Relaxed point defects in ZnMgO2 (P4/nmm)

Each is one defect in a periodic cell, named by the atoms that it adds and removes. Nearby atoms may have rearranged, and its site needn't be the most stable one. Unless it was free, the lattice is the bulk crystal's, which may come from another functional.

Cu in place of one Mg atom (CuMg19O40Zn20, charge -1), relaxed in r2SCAN:
80
Lattice="8.9933 2.9978 0 -2.9978 8.9933 0 2.9978 5.9955 8.473" pbc="T T T"
Zn -2.243 9.742 1.032
O 2.271 2.261 1.069
Zn 0.748 3.745 1.06
Zn 6.756 3.744 1.061
Zn 3.756 3.758 1.066
O -0.747 5.245 1.08
O 2.234 5.23 1.092
O 5.268 5.227 1.092
O 8.234 5.261 1.069
Zn 0.764 6.741 1.062
Zn 3.756 6.742 1.105
Zn 6.741 6.742 1.063
O -0.731 8.222 1.068
O 2.239 8.258 1.095
O 5.267 8.257 1.093
Zn 0.749 9.736 1.062
Zn 3.743 9.736 1.063
Zn 6.75 9.745 1.064
O 2.25 11.241 1.079
O 5.23 11.225 1.069
O 6.749 12.739 3.062
O 0.751 3.737 3.21
O 3.763 3.753 3.199
Mg 2.25 5.23 3.176
Mg 5.265 5.242 3.176
Mg 8.264 5.229 3.191
O 0.762 6.732 3.199
O 3.751 6.742 3.202
O 6.741 6.753 3.2
Mg 2.238 8.243 3.178
Mg 8.248 8.241 3.177
Mg -0.761 8.256 3.188
Mg 5.252 8.255 3.177
O 0.745 9.742 3.211
O 3.739 9.731 3.198
O 6.751 9.747 3.212
Mg -0.759 11.225 3.189
Mg 2.253 11.24 3.176
Mg 5.264 11.254 3.188
O 3.76 12.736 3.212
O 2.259 5.255 5.264
O 5.241 5.251 5.263
Mg 3.751 6.744 5.299
Mg 9.745 6.702 5.296
Mg 6.735 6.766 5.298
O 2.261 8.237 5.262
O 5.246 8.231 5.265
O 8.248 8.242 5.265
Mg 0.712 9.746 5.296
Mg 3.727 9.725 5.297
Mg 9.762 9.717 5.298
Mg 6.752 9.782 5.295
O 2.253 11.24 5.264
O 5.167 11.151 5.268
O 8.335 11.159 5.267
O -0.661 11.33 5.268
Mg 3.793 12.734 5.297
Cu 6.752 12.739 5.267
Mg 0.779 12.755 5.296
O 5.165 14.318 5.269
O 3.75 6.744 7.396
O 6.742 6.754 7.398
Zn 2.236 8.245 7.397
Zn 8.247 8.248 7.397
Zn 11.242 8.227 7.405
Zn 5.254 8.253 7.404
O 3.741 9.733 7.397
O 6.751 9.749 7.384
O 9.755 9.733 7.397
Zn 2.252 11.246 7.397
Zn 5.27 11.266 7.372
Zn 8.225 11.265 7.376
O 3.756 12.738 7.385
O 9.743 12.744 7.385
O 0.763 12.75 7.398
Zn 2.264 14.24 7.402
Zn 5.271 14.216 7.374
Zn 8.23 14.214 7.373
O 6.746 15.731 7.385
O 6.75 12.74 7.558

Cu in place of one Mg atom (CuMg19O40Zn20, charge +1, atomic moments summing to 1.9 μB), loosely relaxed in r2SCAN:
80
Lattice="8.9933 2.9978 0 -2.9978 8.9933 0 2.9978 5.9955 8.473" pbc="T T T"
Zn -2.244 9.738 1.017
O 2.24 2.238 1.078
Zn 0.746 3.747 1.064
Zn 3.753 3.738 1.072
Zn 6.753 3.743 1.063
O -0.745 5.244 1.077
O 2.265 5.249 1.078
O 8.256 5.233 1.075
O 5.243 5.251 1.079
Zn 0.757 6.742 1.065
Zn 3.756 6.74 1.105
Zn 6.751 6.739 1.067
O 2.262 8.228 1.08
O 5.238 8.232 1.078
O -0.751 8.25 1.076
Zn 0.754 9.736 1.064
Zn 3.744 9.744 1.066
Zn 6.752 9.737 1.069
O 2.252 11.238 1.077
O 5.26 11.245 1.077
O 0.757 3.74 3.205
O 3.75 3.739 3.217
Mg 2.255 5.24 3.173
Mg 5.255 5.245 3.173
Mg 8.246 5.253 3.159
O 0.748 6.744 3.214
O 3.753 6.744 3.215
O 6.755 6.742 3.214
Mg -0.741 8.236 3.157
Mg 2.249 8.24 3.175
Mg 5.249 8.248 3.174
Mg 8.248 8.242 3.171
O 0.748 9.738 3.206
O 3.751 9.747 3.214
O 6.747 9.748 3.207
Mg -0.739 11.243 3.158
Mg 2.253 11.241 3.17
Mg 5.242 11.236 3.158
O 3.759 12.743 3.205
O 6.749 12.738 3.235
O 2.261 5.226 5.265
O 5.27 5.255 5.265
Mg 3.751 6.744 5.299
Mg 9.748 6.746 5.299
Mg 6.731 6.772 5.299
O 2.234 8.236 5.263
O 8.248 8.245 5.265
O 5.243 8.262 5.266
Mg 0.753 9.741 5.299
Mg 3.725 9.723 5.298
Mg 6.747 9.743 5.298
Mg 9.768 9.715 5.299
O 2.253 11.241 5.265
O 5.291 11.287 5.256
O 8.204 11.281 5.257
Mg 3.751 12.742 5.299
Cu 6.75 12.741 5.281
Mg 0.782 12.76 5.298
O 5.294 14.199 5.257
O 8.208 14.196 5.256
O 6.749 12.74 7.325
O 3.75 6.744 7.384
O 6.758 6.743 7.382
Zn 2.246 8.246 7.396
Zn 5.254 8.247 7.404
Zn 8.247 8.249 7.408
Zn 11.242 8.232 7.404
O 9.739 9.745 7.381
O 3.753 9.75 7.38
O 6.745 9.752 7.39
Zn 2.252 11.247 7.408
Zn 5.243 11.233 7.428
Zn 8.246 11.237 7.429
O 0.752 12.734 7.382
O 3.763 12.744 7.39
O 9.736 12.738 7.39
Zn 2.254 14.239 7.402
Zn 5.248 14.244 7.43
Zn 8.256 14.243 7.428
O 6.751 15.728 7.389

Cu in place of one Mg atom (CuMg19O40Zn20, atomic moments summing to 1 μB), loosely relaxed in r2SCAN:
80
Lattice="8.9933 2.9978 0 -2.9978 8.9933 0 2.9978 5.9955 8.473" pbc="T T T"
Zn -2.243 9.742 1.038
O 2.237 2.239 1.095
Zn 0.748 3.745 1.067
Zn 3.752 3.741 1.065
Zn 6.755 3.745 1.065
O -0.746 5.244 1.078
O 2.267 5.249 1.066
O 8.256 5.231 1.092
O 5.242 5.255 1.064
Zn 0.758 6.742 1.06
Zn 3.752 6.748 1.08
Zn 6.749 6.738 1.061
O 2.259 8.229 1.064
O 5.236 8.236 1.066
O -0.753 8.254 1.093
Zn 0.751 9.736 1.066
Zn 3.745 9.743 1.06
Zn 6.751 9.741 1.074
O 2.251 11.239 1.078
O 5.263 11.246 1.095
O 0.757 3.743 3.206
O 3.757 3.751 3.197
Mg 2.256 5.244 3.171
Mg 5.252 5.246 3.17
Mg 8.243 5.254 3.187
O 0.759 6.735 3.193
O 3.754 6.744 3.207
O 6.74 6.752 3.193
Mg -0.739 8.237 3.187
Mg 2.251 8.236 3.171
Mg 5.248 8.247 3.172
Mg 8.248 8.24 3.174
O 0.754 9.738 3.206
O 3.742 9.735 3.194
O 6.749 9.743 3.209
Mg -0.739 11.242 3.187
Mg 2.253 11.242 3.175
Mg 5.244 11.234 3.187
O 3.756 12.742 3.205
O 6.747 12.739 3.279
O 2.256 5.247 5.265
O 5.245 5.251 5.263
Mg 3.751 6.743 5.297
Mg 9.744 6.733 5.298
Mg 6.735 6.762 5.297
O 2.26 8.241 5.261
O 5.248 8.238 5.264
O 8.249 8.245 5.266
Mg 0.742 9.738 5.298
Mg 3.738 9.728 5.296
Mg 9.765 9.724 5.297
Mg 6.75 9.753 5.298
O 2.253 11.24 5.266
O 5.204 11.196 5.266
O 8.304 11.185 5.265
Mg 3.761 12.742 5.298
Cu 6.749 12.74 5.284
Mg 0.771 12.754 5.297
O 5.195 14.292 5.263
O 8.295 14.286 5.267
O 6.749 12.738 7.296
O 3.751 6.743 7.387
O 6.738 6.753 7.403
Zn 2.249 8.239 7.396
Zn 5.252 8.246 7.405
Zn 8.247 8.247 7.399
Zn 11.245 8.232 7.406
O 3.744 9.733 7.4
O 6.747 9.744 7.393
O 9.758 9.732 7.402
Zn 2.252 11.245 7.399
Zn 5.244 11.235 7.393
Zn 8.251 11.235 7.388
O 0.76 12.748 7.403
O 3.752 12.743 7.393
O 9.747 12.737 7.393
Zn 2.252 14.241 7.403
Zn 5.247 14.244 7.381
Zn 8.254 14.24 7.395
O 6.75 15.736 7.393
